Relaxed structures from a DFT study of these cases:
- RuO4 adsorbed on a full inhibitor layer of octylphosphonic acid (bound by OctPO3H2 + NH2* → PC8H18O3* + NH3; 4.3 per nm²) on amorphous Si3N4 with 4.3 NH2 and 4.3 NH per nm²
- the reaction [C8H17O3P]H* + RuO4 → [C8H17O3P]ORuO2(OH)* at a full inhibitor layer of octylphosphonic acid (bound by OctPO3H2 + NH2* → PC8H18O3* + NH3; 4.3 per nm²) on amorphous Si3N4 with 4.3 NH2 and 4.3 NH per nm²
- the reaction RuO4 → RuO4* (in which the surface's Si-N bond parts) at a full inhibitor layer of octylphosphonic acid (bound by OctPO3H2 + NH2* → PC8H18O3* + NH3; 4.3 per nm²) on amorphous Si3N4 with 4.3 NH2 and 4.3 NH per nm²
- RuO4 adsorbed on a full inhibitor layer of octylphosphonic acid (bound by OctPO3H2 + NH2* → PC8H18O3* + NH3; 4.3 per nm²), less one molecule per cell, on amorphous Si3N4 with 4.3 NH2 and 4.3 NH per nm²
- the reaction [C8H17O3P]H* + RuO4 → [C8H17O3P]ORuO2(OH)* at a full inhibitor layer of octylphosphonic acid (bound by OctPO3H2 + NH2* → PC8H18O3* + NH3; 4.3 per nm²), less one molecule per cell, on amorphous Si3N4 with 4.3 NH2 and 4.3 NH per nm²
- the reaction RuO4 → RuO4* (in which the surface's Si-N bond parts) at a full inhibitor layer of octylphosphonic acid (bound by OctPO3H2 + NH2* → PC8H18O3* + NH3; 4.3 per nm²), less one molecule per cell, on amorphous Si3N4 with 4.3 NH2 and 4.3 NH per nm²

They can include metastable forms and reference structures, such as a clean host or a free molecule. Learned potentials proposed many of the starting structures, and made any amorphous part.

A slab (C40H108N41O19P5RuSi31), relaxed in r2SCAN+rVV10 with the first 39 atoms held:
245
Lattice="10.7284 0 0 0.5929 10.8538 0 0 0 35" pbc="T T F"
H 2.188 4.547 6
H 5.754 2.33 6.18
H 10.494 4.261 6.169
H 3.997 7.335 6.398
H 6.981 8.052 6.418
H 3.483 2.948 6.589
H 6.258 10.457 6.727
H 5.228 4.859 6.786
Si 1.007 4.577 6.898
H 1.956 8.568 7.009
H 10.335 1.802 7.178
N 3.734 6.919 7.282
Si 5.192 1.868 7.478
N 3.711 2.662 7.536
N 8.811 6.255 7.483
H 2.967 10.382 7.474
N 5.474 0.144 7.553
H 8.732 0.884 7.606
H 11.187 8.916 7.608
N 0.959 6.191 7.706
Si 7.428 7.49 7.714
N 8.138 0.096 7.828
Si 4.791 5.75 7.882
Si 2.231 7.385 7.867
N 10.335 8.554 8.019
N 1.193 3.546 8.275
Si 10.277 6.88 8.401
N 3.258 10.443 8.433
Si 10.619 2.415 8.501
N 6.178 6.616 8.522
Si 6.697 0.455 8.707
N 6.376 2.136 8.839
Si 2.889 3.427 8.774
Si 9.291 9.658 8.783
Si 8.696 4.95 8.914
N 7.897 8.588 8.904
N 9.094 3.269 8.985
N 3.942 4.813 9.137
N 2.371 7.853 9.543
Si 2.259 0.793 9.619
N 0.539 1.146 9.562
Si 3.485 9.255 9.625
N 9.796 5.965 9.796
Si 7.482 3.039 9.86
N 7.274 4.749 9.888
N 3.079 2.259 9.997
N 4.979 8.648 10.027
Si 6.636 8.92 10.033
Si 6.417 6.202 10.215
N 7.099 10.53 10.332
N 9.632 10.548 10.308
Si 3.942 5.065 10.832
N 3.388 10.535 10.814
Si 10.499 0.314 10.892
Si 1.979 7.028 11.073
N 7.015 7.6 11.102
N 2.296 5.316 11.231
N 5 6.286 11.209
N 7.754 2.527 11.517
Si 10.018 5.756 11.467
Si 8.408 10.348 11.501
Si 3.662 2.452 11.625
Si 4.719 7.927 11.635
N 0.927 9.711 11.599
N 4.661 3.787 11.666
N 0.393 7.061 11.729
N 10.52 4.138 11.86
N 4.751 1.241 12.14
N 3.023 7.965 12.118
N 10.468 1.382 12.278
Si 9.422 2.789 12.311
Si 10.61 8.569 12.321
N 8.958 8.865 12.333
Si 4.386 10.704 12.251
Si 1.457 4.259 12.353
N 8.736 6.069 12.549
Si 7.903 7.531 12.537
Si 6.43 1.747 12.583
N 2.198 2.703 12.561
H 4.784 4.143 12.631
N 5.235 9.262 12.635
Si 2.188 9.374 12.703
N 7.376 0.371 12.87
Si 1.278 1.398 13.225
H 8.432 5.383 13.235
N 2.907 10.82 13.275
H 5.376 9.121 13.633
O 1.549 5.035 13.827
N 0.895 8.691 13.843
H 7.943 10.788 13.781
O 9.091 3.133 13.856
O 7.031 7.603 13.914
O 6.152 2.5 14.023
O 4.114 5.123 14.016
H 1.112 7.802 14.286
H 0.672 9.389 14.624
O 0.846 1.665 14.788
P 2.847 5.111 14.78
O 7.552 4.629 14.943
O 3.886 1.842 14.975
H 2.929 7.419 15.091
P 5.387 1.824 15.275
P 8.71 3.633 15.303
H 9.351 8.024 15.325
O 5.949 0.433 15.446
H 10.123 5.56 15.358
H 8.711 9.667 15.376
H 3.169 3.076 15.451
P 7.033 7.928 15.479
H 7.27 5.386 15.565
H 6.128 9.995 15.61
H 3.043 0.813 15.722
C 2.618 6.597 15.746
O 5.885 8.952 15.661
O 2.689 3.925 15.785
C 8.626 8.675 15.83
H 0.234 4.12 15.922
O 0.57 10.369 15.876
C 10.017 4.661 15.975
H 1.561 6.726 16.001
P 0.891 0.677 16.057
O 2.377 0.235 16.233
O 8.43 2.485 16.179
O 6.825 6.67 16.246
H 5.239 3.856 16.462
C 5.588 2.852 16.726
H 4.515 6.405 16.76
H 6.642 2.905 16.981
C 3.475 6.638 17.011
H 3.733 8.771 16.968
H 1.065 2.674 17.211
H 10.159 2.006 17.309
C 8.964 8.743 17.322
C 0.491 1.761 17.409
C 9.667 5.014 17.429
H 10.051 8.831 17.4
H 3.766 1.99 17.545
H 8.725 5.574 17.46
H 10.935 6.748 17.581
H 8.097 -0.001 17.657
H 3.129 5.864 17.704
C 3.407 8.005 17.676
H 8.677 7.8 17.795
C 4.766 2.269 17.886
H 2.362 8.242 17.921
H 9.488 4.088 17.983
H 7.258 9.898 18.017
H 0.972 5.252 18.088
C 10.757 5.813 18.126
C 8.353 9.905 18.094
H 5.244 1.343 18.23
H 4.191 4.18 18.671
H 5.304 7.879 18.676
C 0.823 1.272 18.818
H 1.874 0.976 18.882
C 4.256 8.082 18.934
H 4.491 10.224 18.984
H 0.226 0.387 19.071
C 4.618 3.243 19.051
H 6.711 3.764 19.081
H 1.091 3.293 19.476
C 10.418 6.154 19.571
H 9.461 6.689 19.605
H 3.953 7.285 19.628
H 0.918 7.916 19.648
C 4.142 9.422 19.647
H 9.855 9.626 19.604
C 8.77 9.799 19.557
H 10.201 2.672 19.728
H 3.88 2.831 19.749
C 0.534 2.403 19.799
C 5.912 3.547 19.799
H 3.08 9.628 19.838
H 8.348 1.038 20.04
H 8.313 8.901 19.994
H 10.264 5.232 20.142
H 5.575 5.633 20.181
H 1.721 6.469 20.225
C 0.761 7.005 20.241
H 6.229 2.652 20.348
C 7.841 0.145 20.429
H 6.766 0.356 20.373
C 5.786 4.726 20.761
H 5.968 9.333 20.798
C 4.892 9.462 20.971
H 4.478 0.74 21.261
C 0.874 2.12 21.253
H 6.748 4.899 21.256
H 1.945 1.909 21.35
H 3.735 4.373 21.361
H 0.346 1.22 21.594
H 4.584 8.601 21.575
C 0.415 7.395 21.669
H 10.147 7.851 21.69
H 1.441 9.28 21.727
H 2.968 0.05 21.823
H 1.049 4.188 21.812
C 4.711 4.557 21.83
C 4.641 10.727 21.78
H 9.897 10.484 21.918
C 8.833 10.756 21.878
H 10.165 3.529 21.997
C 0.498 3.298 22.142
H 4.32 6.64 22.11
H 2.426 7.922 22.229
H 11.062 6.488 22.282
C 1.418 8.347 22.305
H 8.293 9.875 22.251
H 4.937 3.673 22.441
H 8.612 1.927 22.51
H 6.952 1.402 22.728
C 4.593 5.779 22.729
C 7.995 1.074 22.82
O 8.408 6.204 22.867
H 5.575 6.012 23.154
H 6.251 10.386 23.194
C 5.188 10.633 23.198
H 2.578 5.43 23.432
C 0.758 3.068 23.623
H 4.47 0.715 23.749
H 1.834 3.056 23.828
C 3.576 5.608 23.846
C 1.092 8.646 23.761
H 4.674 9.844 23.755
H 0.361 2.095 23.935
H 10.805 9.038 23.86
H 0.359 5.13 24.105
H 7.411 3.248 24.234
H 1.78 9.376 24.193
C 8.304 0.702 24.266
O 6.955 4.108 24.265
Ru 8.292 5.42 24.348
H 9.347 0.389 24.369
O 9.417 3.933 24.375
H 1.15 7.737 24.367
C 10.838 4.133 24.498
H 3.838 4.756 24.479
H 3.516 6.494 24.482
H 8.271 10.722 24.594
H 8.151 1.526 24.967
O 8.303 6.162 25.853
C 0.495 4.043 25.96
H 1.564 4.231 26.073
H 0.27 3.047 26.346
H 10.679 4.78 26.553

A slab (C32H92N42O16P4RuSi31), relaxed in r2SCAN+rVV10 with the first 39 atoms held:
218
Lattice="10.7284 0 0 0.5929 10.8538 0 0 0 32.5" pbc="T T F"
H 2.188 4.547 6
H 5.754 2.33 6.18
H 10.494 4.261 6.169
H 3.997 7.335 6.398
H 6.981 8.052 6.418
H 3.483 2.948 6.589
H 6.258 10.457 6.727
H 5.228 4.859 6.786
Si 1.007 4.577 6.898
H 1.956 8.568 7.009
H 10.335 1.802 7.179
N 3.734 6.919 7.282
Si 5.192 1.868 7.478
N 3.711 2.662 7.536
N 8.811 6.255 7.483
H 2.967 10.382 7.474
N 5.474 0.144 7.553
H 8.732 0.884 7.606
H 11.187 8.916 7.608
N 0.959 6.191 7.706
Si 7.428 7.49 7.714
N 8.138 0.096 7.828
Si 4.791 5.75 7.882
Si 2.231 7.385 7.867
N 10.335 8.554 8.019
N 1.193 3.546 8.275
Si 10.277 6.88 8.401
N 3.258 10.443 8.433
Si 10.619 2.415 8.501
N 6.178 6.616 8.522
Si 6.697 0.455 8.707
N 6.376 2.136 8.839
Si 2.889 3.427 8.774
Si 9.291 9.658 8.783
Si 8.696 4.95 8.914
N 7.897 8.588 8.904
N 9.094 3.269 8.985
N 3.942 4.813 9.137
N 2.371 7.853 9.543
Si 2.256 0.792 9.62
N 0.536 1.146 9.562
Si 3.484 9.255 9.628
N 9.802 5.962 9.793
Si 7.485 3.037 9.851
N 7.274 4.747 9.887
N 3.083 2.254 9.992
N 4.978 8.65 10.034
Si 6.636 8.916 10.033
Si 6.416 6.2 10.213
N 7.096 10.529 10.333
N 9.631 10.536 10.312
Si 3.942 5.07 10.834
N 3.38 10.536 10.823
Si 10.492 0.319 10.895
Si 1.983 7.036 11.08
N 7.02 7.593 11.096
N 5 6.29 11.211
N 2.303 5.325 11.252
N 7.748 2.497 11.489
Si 10.029 5.753 11.463
Si 8.406 10.33 11.503
Si 3.667 2.456 11.615
Si 4.721 7.93 11.644
N 0.924 9.717 11.605
N 4.671 3.788 11.655
N 0.398 7.064 11.731
N 10.531 4.132 11.854
N 3.024 7.978 12.124
N 4.741 1.245 12.157
N 10.467 1.389 12.278
Si 9.398 2.805 12.333
Si 10.605 8.57 12.32
N 8.949 8.847 12.337
Si 4.379 10.707 12.261
Si 1.455 4.261 12.36
Si 6.431 1.734 12.533
N 8.742 6.047 12.54
Si 7.897 7.499 12.537
N 2.217 2.713 12.552
H 4.8 4.136 12.618
N 5.236 9.271 12.64
Si 2.185 9.386 12.709
N 7.367 0.359 12.866
Si 1.279 1.42 13.2
H 8.547 5.305 13.215
N 2.903 10.835 13.3
H 5.439 9.138 13.629
N 0.886 8.709 13.846
H 7.937 10.792 13.786
O 6.211 2.555 13.947
N 8.962 3.328 13.896
O 1.475 4.996 13.864
O 6.985 7.547 13.885
O 4.029 5.179 14.007
H 1.083 7.833 14.319
H 8.179 2.932 14.394
H 9.73 3.55 14.516
H 0.654 9.434 14.587
O 0.874 1.815 14.745
P 2.781 5.119 14.802
O 4.096 1.902 15.246
H 2.756 7.43 15.155
H 9.369 7.516 15.182
H 9 9.246 15.195
P 5.615 1.927 15.328
O 6.263 0.585 15.543
H 3.286 3.134 15.544
P 7.089 7.806 15.469
C 8.802 8.298 15.705
O 6.118 9.021 15.675
H 6.44 9.996 15.653
O 2.693 3.931 15.807
C 2.507 6.582 15.801
O 11.258 10.533 15.771
P 0.76 0.889 16.04
H 2.98 1.008 16.004
H 5.953 4.147 16.027
H 1.457 6.659 16.109
O 6.718 6.613 16.238
O 2.218 0.558 16.483
C 6.135 3.176 16.503
H 7.218 3.091 16.646
H 10.158 2.699 16.687
H 4.458 6.357 16.672
H 3.777 8.746 16.946
C 3.449 6.616 17.006
C 9.259 8.383 17.159
H 10.353 8.448 17.156
H 8.797 10.478 17.241
C 10.724 1.961 17.266
H 4.316 3.058 17.634
H 0.442 4.689 17.747
H 3.142 5.849 17.724
H 8.988 7.462 17.685
C 3.504 7.982 17.682
H 9.982 1.35 17.783
H 1.927 2.776 17.845
C 5.388 3.107 17.838
C 8.718 9.603 17.896
H 5.816 5.204 18.071
H 2.513 8.261 18.065
H 7.649 9.479 18.115
C 0.926 2.668 18.264
H 5.641 2.183 18.373
H 5.505 7.723 18.395
C 0.409 4.052 18.642
C 5.674 4.329 18.712
C 4.523 7.979 18.813
H 10.083 3.995 18.939
H 10.564 9.931 18.916
H 4.947 10.092 18.919
H 7.759 3.882 19.062
H 1.053 6.737 19.069
H 8.485 1.112 19.238
H 1.032 2.045 19.158
C 9.499 9.856 19.175
H 4.794 4.552 19.327
H 2.282 4.626 19.532
H 4.277 7.169 19.512
C 6.877 4.195 19.635
C 4.625 9.285 19.589
H 7.564 6.232 19.651
C 1.21 4.706 19.76
H 9.418 8.985 19.838
C 8.493 0.257 19.927
C 0.855 6.17 19.988
H 3.633 9.575 19.96
H 10.505 6.262 20.171
H 7.46 0.159 20.279
H 6.702 3.388 20.36
C 7.164 5.502 20.367
H 6.589 8.903 20.387
H 1.396 8.836 20.516
O 3.742 2.464 20.56
H 1.052 4.142 20.691
H 6.212 5.925 20.713
H 10.455 0.548 20.757
C 5.589 9.163 20.762
H 2.698 6.745 20.935
H 5.417 0.401 21.019
H 9.215 2.695 20.963
C 9.412 0.571 21.101
C 1.623 6.796 21.144
H 9.069 4.977 21.246
C 1.238 8.241 21.424
H 5.283 8.313 21.388
C 8.097 5.378 21.562
H 8.696 7.44 21.56
H 10.892 8.294 21.634
C 5.691 10.405 21.636
C 9.126 1.922 21.736
O 4.168 4.86 21.834
H 9.925 10.632 21.856
Ru 4.061 3.192 22.044
H 4.693 10.663 22.013
H 8.082 1.953 22.071
H 1.469 6.195 22.05
H 7.688 4.644 22.269
C 8.303 6.707 22.276
H 3.092 8.802 22.396
H 7.651 9.951 22.441
H 0.373 2.221 22.576
H 7.328 7.096 22.591
C 2.016 8.848 22.582
O 5.522 2.617 22.653
H 1.748 9.894 22.744
C 6.653 10.214 22.801
C 10.055 2.248 22.894
O 2.821 2.838 23.126
H 10.217 6.238 23.181
H 9.86 3.242 23.302
H 6.151 0.262 23.409
C 9.232 6.609 23.477
H 1.819 8.304 23.51
H 6.317 9.402 23.451
H 9.943 1.524 23.705
H 9.373 7.579 23.959
H 8.833 5.92 24.225

A slab (C32H92N42O16P4RuSi31), relaxed in r2SCAN+rVV10 with the first 39 atoms held:
218
Lattice="10.7284 0 0 0.5929 10.8538 0 0 0 32.5" pbc="T T F"
H 2.188 4.547 6
H 5.754 2.33 6.18
H 10.494 4.261 6.169
H 3.997 7.335 6.398
H 6.981 8.052 6.418
H 3.483 2.948 6.589
H 6.258 10.457 6.727
H 5.228 4.859 6.786
Si 1.007 4.577 6.898
H 1.956 8.568 7.009
H 10.335 1.802 7.179
N 3.734 6.919 7.282
Si 5.192 1.868 7.478
N 3.711 2.662 7.536
N 8.811 6.255 7.483
H 2.967 10.382 7.474
N 5.474 0.144 7.553
H 8.732 0.884 7.606
H 11.187 8.916 7.608
N 0.959 6.191 7.706
Si 7.428 7.49 7.714
N 8.138 0.096 7.828
Si 4.791 5.75 7.882
Si 2.231 7.385 7.867
N 10.335 8.554 8.019
N 1.193 3.546 8.275
Si 10.277 6.88 8.401
N 3.258 10.443 8.433
Si 10.619 2.415 8.501
N 6.178 6.616 8.522
Si 6.697 0.455 8.707
N 6.376 2.136 8.839
Si 2.889 3.427 8.774
Si 9.291 9.658 8.783
Si 8.696 4.95 8.914
N 7.897 8.588 8.904
N 9.094 3.269 8.985
N 3.942 4.813 9.137
N 2.371 7.853 9.543
Si 2.257 0.791 9.62
N 0.538 1.147 9.561
Si 3.484 9.255 9.628
N 9.8 5.964 9.794
Si 7.484 3.038 9.851
N 7.274 4.748 9.887
N 3.088 2.25 9.986
N 4.979 8.65 10.031
Si 6.636 8.918 10.033
Si 6.416 6.201 10.215
N 7.096 10.53 10.332
N 9.63 10.542 10.307
Si 3.944 5.067 10.834
N 3.382 10.535 10.825
Si 10.492 0.32 10.89
Si 1.986 7.035 11.081
N 7.01 7.598 11.106
N 4.999 6.288 11.212
N 2.306 5.324 11.257
N 7.746 2.499 11.489
Si 10.029 5.755 11.466
Si 8.407 10.334 11.5
Si 3.671 2.453 11.607
N 4.676 3.783 11.647
Si 4.728 7.93 11.642
N 0.928 9.717 11.59
N 0.401 7.063 11.733
N 10.531 4.134 11.86
N 3.028 7.978 12.121
N 4.744 1.243 12.154
N 10.463 1.389 12.273
Si 9.395 2.806 12.333
Si 10.609 8.573 12.311
N 8.954 8.85 12.325
Si 4.379 10.709 12.266
Si 1.46 4.255 12.359
Si 6.431 1.736 12.533
N 2.218 2.704 12.536
N 8.739 6.052 12.543
Si 7.899 7.508 12.544
H 4.801 4.126 12.614
N 5.234 9.272 12.642
Si 2.188 9.39 12.698
N 7.366 0.36 12.865
Si 1.275 1.423 13.192
H 8.546 5.311 13.219
N 2.898 10.839 13.299
H 5.465 9.137 13.623
N 0.888 8.721 13.834
H 7.948 10.799 13.787
O 6.207 2.559 13.946
N 8.957 3.326 13.896
O 1.501 4.955 13.877
O 7.007 7.586 13.907
O 4.061 5.1 14.018
H 1.083 7.851 14.318
H 8.167 2.934 14.387
H 9.724 3.534 14.521
H 0.658 9.456 14.569
O 0.86 1.846 14.73
P 2.812 5.075 14.811
H 2.756 7.371 15.003
H 9.415 7.588 14.98
O 4.091 1.869 15.226
P 5.61 1.923 15.322
H 9.05 9.293 15.261
O 6.289 0.598 15.549
P 7.174 7.801 15.499
H 3.289 3.112 15.59
C 2.535 6.58 15.728
C 8.902 8.283 15.657
H 6.518 9.99 15.703
O 11.259 10.547 15.729
O 6.222 9.013 15.777
O 2.719 3.92 15.856
P 0.743 0.912 16.017
H 2.972 1.019 15.972
H 1.483 6.654 16.031
H 5.692 4.128 16.155
O 6.827 6.59 16.251
O 2.2 0.606 16.474
C 6.075 3.167 16.518
H 7.166 3.258 16.532
H 4.489 6.507 16.649
H 3.738 8.88 16.554
H 10.201 2.769 16.771
C 3.464 6.78 16.924
H 10.619 8.234 16.895
C 9.536 8.16 17.04
C 10.683 1.926 17.278
H 9.331 7.164 17.446
C 3.438 8.232 17.384
H 8.973 10.186 17.53
H 2.409 8.522 17.64
H 9.877 1.311 17.69
H 3.157 6.115 17.738
H 4.487 2.518 17.833
C 5.532 2.838 17.913
H 1.635 3.083 17.982
C 9.138 9.235 18.05
H 7.426 4.97 18.191
H 6.086 1.985 18.322
H 5.366 8.171 18.321
H 4.89 10.558 18.338
C 0.867 2.427 18.399
H 4.991 4.836 18.493
H 8.19 8.974 18.537
C 4.346 8.481 18.577
H 11.143 9.764 18.559
H 1.393 1.576 18.844
C 5.614 4.019 18.874
H 10.313 4.036 19.048
C 7.025 4.538 19.114
C 10.248 9.402 19.083
C 4.343 9.93 19.052
H 3.312 10.306 19.051
H 7.674 3.696 19.39
H 4.024 7.838 19.402
C 10.788 3.144 19.476
H 10.52 8.415 19.48
H 2.562 4.451 19.692
H 9.966 2.488 19.789
H 5.178 3.715 19.835
H 9.044 6.35 19.811
H 8.989 0.445 19.87
H 6.539 6.49 19.884
H 1.272 5.565 20.12
C 7.068 5.587 20.217
C 9.941 10.332 20.247
H 5.001 1.275 20.367
C 1.84 4.696 20.481
H 5.944 9.688 20.481
C 4.92 10.084 20.452
H 0.643 0.15 20.553
C 0.878 3.537 20.702
C 8.475 5.951 20.662
H 3.32 1.091 20.825
H 4.174 6.155 20.787
H 9.117 9.92 20.843
C 4.321 0.663 20.969
H 9.005 5.038 20.969
H 1.436 2.661 21.057
H 6.503 5.222 21.087
H 4.336 9.458 21.139
C 11.158 10.544 21.14
H 2.802 7.149 21.235
O 7.461 2.383 21.524
H 10.926 3.808 21.517
H 8.075 7.901 21.47
H 0.815 9.568 21.46
C 3.443 6.329 21.583
H 10.6 7.462 21.559
C 2.591 5.08 21.75
C 8.506 6.952 21.81
H 10 1.549 22.042
H 3.227 4.242 22.067
C 10.292 0.544 22.369
C 4.706 0.748 22.439
C 9.91 7.173 22.356
H 5.714 0.357 22.603
H 1.869 5.237 22.562
H 7.851 6.596 22.615
H 4.788 7.629 22.69
H 1.626 1.071 22.786
H 4.671 1.775 22.812
H 10.296 6.254 22.805
H 9.434 0.13 22.912
C 4.163 6.749 22.856
H 4.025 0.155 23.055
Ru 7.56 2.963 23.103
H 9.935 7.954 23.118
H 4.808 5.948 23.223
C 0.762 0.644 23.302
O 8.974 3.862 23.282
O 6.235 3.95 23.423
H 3.45 6.988 23.649
H 1.646 10.51 23.668
H 0.549 1.274 24.168
O 7.579 1.675 24.186

A slab (C32H92N42O16P4RuSi31), relaxed in r2SCAN+rVV10 with the first 39 atoms held:
218
Lattice="10.7284 0 0 0.5929 10.8538 0 0 0 32.5" pbc="T T F"
H 2.188 4.547 6
H 5.754 2.33 6.18
H 10.494 4.261 6.169
H 3.997 7.335 6.398
H 6.981 8.052 6.418
H 3.483 2.948 6.589
H 6.258 10.457 6.727
H 5.228 4.859 6.786
Si 1.007 4.577 6.898
H 1.956 8.568 7.009
H 10.335 1.802 7.179
N 3.734 6.919 7.282
Si 5.192 1.868 7.478
N 3.711 2.662 7.536
N 8.811 6.255 7.483
H 2.967 10.382 7.474
N 5.474 0.144 7.553
H 8.732 0.884 7.606
H 11.187 8.916 7.608
N 0.959 6.191 7.706
Si 7.428 7.49 7.714
N 8.138 0.096 7.828
Si 4.791 5.75 7.882
Si 2.231 7.385 7.867
N 10.335 8.554 8.019
N 1.193 3.546 8.275
Si 10.277 6.88 8.401
N 3.258 10.443 8.433
Si 10.619 2.415 8.501
N 6.178 6.616 8.522
Si 6.697 0.455 8.707
N 6.376 2.136 8.839
Si 2.889 3.427 8.774
Si 9.291 9.658 8.783
Si 8.696 4.95 8.914
N 7.897 8.588 8.904
N 9.094 3.269 8.985
N 3.942 4.813 9.137
N 2.371 7.853 9.543
Si 2.254 0.791 9.62
N 0.535 1.145 9.562
Si 3.485 9.255 9.629
Si 7.485 3.038 9.849
N 9.801 5.961 9.793
N 7.274 4.748 9.887
N 3.079 2.254 9.992
N 4.979 8.651 10.034
Si 6.636 8.917 10.036
Si 6.418 6.201 10.214
N 7.097 10.53 10.334
N 9.63 10.536 10.312
Si 3.943 5.07 10.833
N 3.376 10.535 10.825
Si 10.491 0.318 10.895
Si 1.984 7.034 11.078
N 7.021 7.595 11.103
N 2.302 5.322 11.248
N 5.001 6.289 11.209
N 7.748 2.497 11.485
Si 10.029 5.753 11.463
Si 8.406 10.332 11.505
Si 3.663 2.454 11.614
N 4.671 3.783 11.648
Si 4.722 7.929 11.645
N 0.925 9.719 11.605
N 0.398 7.064 11.725
N 10.532 4.133 11.86
N 3.024 7.976 12.12
N 4.737 1.243 12.157
N 10.464 1.389 12.277
Si 9.396 2.806 12.333
Si 10.608 8.569 12.318
N 8.953 8.852 12.341
Si 4.375 10.705 12.263
Si 1.458 4.261 12.36
Si 6.426 1.737 12.523
N 8.742 6.049 12.542
Si 7.902 7.504 12.544
N 2.215 2.709 12.557
H 4.808 4.135 12.608
N 5.232 9.27 12.64
Si 2.186 9.384 12.708
N 7.359 0.362 12.866
Si 1.271 1.419 13.205
H 8.558 5.313 13.225
N 2.898 10.836 13.307
H 5.443 9.149 13.63
N 0.89 8.694 13.838
H 7.947 10.804 13.79
O 6.203 2.583 13.92
N 8.956 3.32 13.899
O 1.503 4.995 13.861
O 7.016 7.561 13.908
O 4.059 5.225 13.954
H 1.092 7.811 14.299
H 8.154 2.935 14.373
H 9.719 3.5 14.538
H 0.674 9.412 14.592
O 0.836 1.82 14.746
P 2.829 5.14 14.774
H 2.788 7.448 15.131
H 9.012 9.311 15.234
O 4.116 1.917 15.264
P 5.633 1.992 15.328
H 9.362 7.582 15.35
H 3.355 3.146 15.526
P 7.064 7.906 15.477
O 6.319 0.676 15.584
O 6.1 9.142 15.572
H 6.448 10.112 15.615
O 2.785 3.964 15.786
C 2.529 6.596 15.768
C 8.769 8.397 15.785
O 0.61 10.48 15.771
H 5.969 4.251 15.925
P 0.715 0.909 16.048
H 1.469 6.663 16.043
H 2.934 1.104 16.08
O 6.646 6.755 16.286
C 6.167 3.299 16.43
H 7.259 3.218 16.517
O 2.163 0.747 16.608
H 0.299 3.884 16.612
H 4.452 6.444 16.73
H 9.487 1.911 16.879
H 3.645 8.792 16.943
C 3.415 6.655 17.011
C 10.523 1.881 17.234
H 8.675 10.665 17.196
C 9.12 8.571 17.266
H 10.21 8.651 17.338
C 0.352 3.272 17.519
H 4.464 3.511 17.732
H 3.104 5.876 17.715
C 3.349 8.025 17.669
H 1.416 3.191 17.753
C 5.535 3.306 17.823
H 8.815 7.678 17.821
H 7.409 9.714 17.936
C 8.499 9.822 17.873
H 2.314 8.255 17.957
H 10.516 1.275 18.148
H 6.239 5.315 18.122
H 10.95 5.978 18.053
H 5.629 2.323 18.3
H 9.313 4.133 18.422
H 5.281 7.875 18.578
C 10.373 3.994 18.66
C 6.201 4.376 18.683
H 7.244 4.084 18.854
C 0.293 5.343 18.947
C 4.254 8.112 18.886
H 4.562 10.246 18.883
H 8.019 1.406 19.048
H 1.368 5.186 19.113
C 9.054 10.164 19.246
H 10.149 10.24 19.183
H 10.403 3.37 19.565
H 3.965 7.336 19.609
C 4.223 9.466 19.578
H 11.156 8.064 19.652
C 7.893 0.61 19.797
H 3.185 9.72 19.835
H 6.809 0.501 19.932
O 2.817 2.675 19.948
H 4.516 4.982 19.873
H 8.851 9.346 19.95
C 5.538 4.61 20.031
H 9.402 6.357 19.956
C 10.45 6.091 20.143
H 6.407 6.551 20.353
H 1.592 7.078 20.512
C 0.527 7.342 20.472
H 5.448 3.657 20.568
H 6.121 9.277 20.574
C 5.074 9.483 20.838
H 7.978 3.116 20.89
C 6.312 5.599 20.892
H 4.709 0.763 20.976
H 9.6 1.223 20.962
H 7.336 5.229 21.03
H 10.442 5.424 21.016
C 8.524 1.059 21.107
H 0.904 9.977 21.286
Ru 2.498 3.137 21.536
H 4.764 8.657 21.491
C 7.887 2.331 21.649
O 2.142 4.783 21.583
C 4.999 10.783 21.624
H 6.812 2.162 21.782
C 10.87 8.008 21.785
H 9.81 8.288 21.761
H 3.358 0.115 21.894
H 8.445 0.256 21.852
O 1.176 2.265 22.113
H 4.681 6.27 22.127
C 0.997 9.233 22.082
H 2.053 8.959 22.153
C 5.688 5.848 22.256
O 3.837 2.844 22.511
H 10.973 7.279 22.598
H 6.694 7.717 22.594
H 6.905 10.571 22.628
H 9.558 3.025 22.844
H 5.551 4.89 22.775
C 5.857 10.758 22.88
C 8.492 2.812 22.959
H 0.711 9.717 23.018
C 6.52 6.778 23.131
H 8.004 3.722 23.314
H 7.508 6.331 23.287
H 5.216 0.848 23.427
H 5.535 9.96 23.553
H 8.392 2.052 23.738
H 4.885 7.533 24.337
C 5.865 7.068 24.474
H 5.713 6.147 25.043
H 6.471 7.741 25.084
